Relaxed structures from a DFT study of a single Cu adatom at an A step (with a square microfacet), with Ag in every second site of its edge, of Cu(111)

They can include metastable forms and reference structures, such as a clean host or a free molecule. Learned potentials proposed many of the starting structures, and made any amorphous part.

A clean slab (Ag2Cu78), relaxed in r2SCAN+rVV10 with the first 40 atoms held:
80
Lattice="10.0709 0 0 0 10.3808 0 0 0 23.7" pbc="T T F"
Cu 0 1.221 2
Cu 2.518 1.221 2
Cu 5.035 1.221 2
Cu 7.553 1.221 2
Cu 1.259 9.465 2.432
Cu 3.777 9.465 2.432
Cu 6.294 9.465 2.432
Cu 8.812 9.465 2.432
Cu 0 7.328 2.864
Cu 2.518 7.328 2.864
Cu 5.035 7.328 2.864
Cu 7.553 7.328 2.864
Cu 1.259 5.19 3.295
Cu 3.777 5.19 3.295
Cu 6.294 5.19 3.295
Cu 8.812 5.19 3.295
Cu 0 3.053 3.727
Cu 2.518 3.053 3.727
Cu 5.035 3.053 3.727
Cu 7.553 3.053 3.727
Cu 1.259 0.916 4.159
Cu 3.777 0.916 4.159
Cu 6.294 0.916 4.159
Cu 8.812 0.916 4.159
Cu 0 9.16 4.591
Cu 2.518 9.16 4.591
Cu 5.035 9.16 4.591
Cu 7.553 9.16 4.591
Cu 1.259 7.022 5.022
Cu 3.777 7.022 5.022
Cu 6.294 7.022 5.022
Cu 8.812 7.022 5.022
Cu 0 4.885 5.454
Cu 2.518 4.885 5.454
Cu 5.035 4.885 5.454
Cu 7.553 4.885 5.454
Cu 1.259 2.748 5.886
Cu 3.777 2.748 5.886
Cu 6.294 2.748 5.886
Cu 8.812 2.748 5.886
Cu 0.002 0.601 6.31
Cu 2.516 0.601 6.31
Cu 5.037 0.601 6.31
Cu 7.551 0.601 6.31
Cu 3.777 8.843 6.741
Cu 8.812 8.843 6.741
Cu 1.259 8.853 6.752
Cu 6.294 8.853 6.752
Cu 0.001 6.707 7.162
Cu 2.517 6.707 7.162
Cu 5.037 6.707 7.162
Cu 7.552 6.707 7.162
Cu 1.259 4.562 7.594
Cu 3.777 4.567 7.591
Cu 6.294 4.562 7.594
Cu 8.812 4.567 7.591
Cu 2.526 2.404 8.022
Cu 5.028 2.404 8.022
Cu 7.561 2.404 8.022
Cu 10.063 2.404 8.022
Cu 3.777 0.237 8.471
Cu 8.812 0.237 8.471
Cu 1.259 0.272 8.521
Cu 6.294 0.272 8.521
Cu 0.002 8.521 8.892
Cu 2.516 8.521 8.892
Cu 5.038 8.521 8.892
Cu 7.551 8.521 8.892
Cu 1.259 6.411 9.304
Cu 3.777 6.413 9.302
Cu 6.294 6.411 9.304
Cu 8.812 6.413 9.302
Cu 0.001 4.32 9.734
Cu 2.517 4.32 9.734
Cu 5.036 4.32 9.734
Cu 7.552 4.32 9.734
Cu 1.259 2.231 10.083
Cu 6.294 2.231 10.083
Ag 3.777 2.061 10.357
Ag 8.812 2.061 10.357

A clean slab (Ag2Cu78), relaxed in PBEsol with the first 40 atoms held:
80
Lattice="10.08 0 0 0 10.3902 0 0 0 23.7213" pbc="T T F"
Cu 0 1.222 2.002
Cu 2.52 1.222 2.002
Cu 5.04 1.222 2.002
Cu 7.56 1.222 2.002
Cu 1.26 9.473 2.434
Cu 3.78 9.473 2.434
Cu 6.3 9.473 2.434
Cu 8.82 9.473 2.434
Cu 0 7.334 2.866
Cu 2.52 7.334 2.866
Cu 5.04 7.334 2.866
Cu 7.56 7.334 2.866
Cu 1.26 5.195 3.298
Cu 3.78 5.195 3.298
Cu 6.3 5.195 3.298
Cu 8.82 5.195 3.298
Cu 0 3.056 3.731
Cu 2.52 3.056 3.731
Cu 5.04 3.056 3.731
Cu 7.56 3.056 3.731
Cu 1.26 0.917 4.163
Cu 3.78 0.917 4.163
Cu 6.3 0.917 4.163
Cu 8.82 0.917 4.163
Cu 0 9.168 4.595
Cu 2.52 9.168 4.595
Cu 5.04 9.168 4.595
Cu 7.56 9.168 4.595
Cu 1.26 7.029 5.027
Cu 3.78 7.029 5.027
Cu 6.3 7.029 5.027
Cu 8.82 7.029 5.027
Cu 0 4.889 5.459
Cu 2.52 4.889 5.459
Cu 5.04 4.889 5.459
Cu 7.56 4.889 5.459
Cu 1.26 2.75 5.891
Cu 3.78 2.75 5.891
Cu 6.3 2.75 5.891
Cu 8.82 2.75 5.891
Cu 0.002 0.602 6.315
Cu 2.518 0.602 6.315
Cu 5.042 0.602 6.315
Cu 7.558 0.602 6.315
Cu 3.78 8.853 6.745
Cu 8.82 8.853 6.745
Cu 1.26 8.863 6.756
Cu 6.3 8.863 6.756
Cu 0.001 6.714 7.167
Cu 2.519 6.714 7.167
Cu 5.041 6.714 7.167
Cu 7.559 6.714 7.167
Cu 1.26 4.567 7.599
Cu 3.78 4.572 7.597
Cu 6.3 4.567 7.599
Cu 8.82 4.572 7.597
Cu 2.527 2.407 8.027
Cu 5.033 2.407 8.027
Cu 7.567 2.407 8.027
Cu 10.073 2.407 8.027
Cu 3.78 0.239 8.48
Cu 8.82 0.239 8.48
Cu 1.26 0.274 8.529
Cu 6.3 0.274 8.529
Cu 0.002 8.53 8.894
Cu 2.518 8.53 8.894
Cu 5.042 8.53 8.894
Cu 7.558 8.53 8.894
Cu 1.26 6.42 9.307
Cu 3.78 6.422 9.305
Cu 6.3 6.42 9.307
Cu 8.82 6.422 9.305
Cu 0.001 4.33 9.739
Cu 2.519 4.33 9.739
Cu 5.041 4.33 9.739
Cu 7.559 4.33 9.739
Cu 1.26 2.241 10.089
Cu 6.3 2.241 10.089
Ag 3.78 2.082 10.343
Ag 8.82 2.082 10.343

A clean slab (Ag2Cu78), relaxed in RPBE with the first 40 atoms held:
80
Lattice="10.3891 0 0 0 10.7089 0 0 0 24.4489" pbc="T T F"
Cu 0 1.26 2.063
Cu 2.597 1.26 2.063
Cu 5.194 1.26 2.063
Cu 7.792 1.26 2.063
Cu 1.299 9.764 2.509
Cu 3.896 9.764 2.509
Cu 6.493 9.764 2.509
Cu 9.091 9.764 2.509
Cu 0 7.559 2.954
Cu 2.597 7.559 2.954
Cu 5.194 7.559 2.954
Cu 7.792 7.559 2.954
Cu 1.299 5.354 3.4
Cu 3.896 5.354 3.4
Cu 6.493 5.354 3.4
Cu 9.091 5.354 3.4
Cu 0 3.15 3.845
Cu 2.597 3.15 3.845
Cu 5.194 3.15 3.845
Cu 7.792 3.15 3.845
Cu 1.299 0.945 4.29
Cu 3.896 0.945 4.29
Cu 6.493 0.945 4.29
Cu 9.091 0.945 4.29
Cu 0 9.449 4.736
Cu 2.597 9.449 4.736
Cu 5.194 9.449 4.736
Cu 7.792 9.449 4.736
Cu 1.299 7.244 5.181
Cu 3.896 7.244 5.181
Cu 6.493 7.244 5.181
Cu 9.091 7.244 5.181
Cu 0 5.04 5.627
Cu 2.597 5.04 5.627
Cu 5.194 5.04 5.627
Cu 7.792 5.04 5.627
Cu 1.299 2.835 6.072
Cu 3.896 2.835 6.072
Cu 6.493 2.835 6.072
Cu 9.091 2.835 6.072
Cu 0.002 0.621 6.504
Cu 2.596 0.621 6.504
Cu 5.196 0.621 6.504
Cu 7.79 0.621 6.504
Cu 3.896 9.124 6.947
Cu 9.091 9.124 6.947
Cu 1.299 9.134 6.957
Cu 6.493 9.134 6.957
Cu 0.001 6.917 7.381
Cu 2.596 6.917 7.381
Cu 5.196 6.917 7.381
Cu 7.791 6.917 7.381
Cu 1.299 4.703 7.83
Cu 3.896 4.709 7.827
Cu 6.493 4.703 7.83
Cu 9.091 4.709 7.827
Cu 2.607 2.474 8.277
Cu 5.185 2.474 8.277
Cu 7.801 2.474 8.277
Cu 10.38 2.474 8.277
Cu 3.896 0.244 8.732
Cu 9.091 0.244 8.732
Cu 1.299 0.279 8.781
Cu 6.493 0.279 8.781
Cu 0.002 8.788 9.158
Cu 2.595 8.788 9.158
Cu 5.197 8.788 9.158
Cu 7.79 8.788 9.158
Cu 1.299 6.615 9.588
Cu 3.896 6.616 9.587
Cu 6.493 6.615 9.588
Cu 9.091 6.616 9.587
Cu 0.001 4.461 10.036
Cu 2.596 4.461 10.036
Cu 5.196 4.461 10.036
Cu 7.791 4.461 10.036
Cu 1.299 2.313 10.397
Cu 6.493 2.313 10.397
Ag 3.896 2.139 10.695
Ag 9.091 2.139 10.695
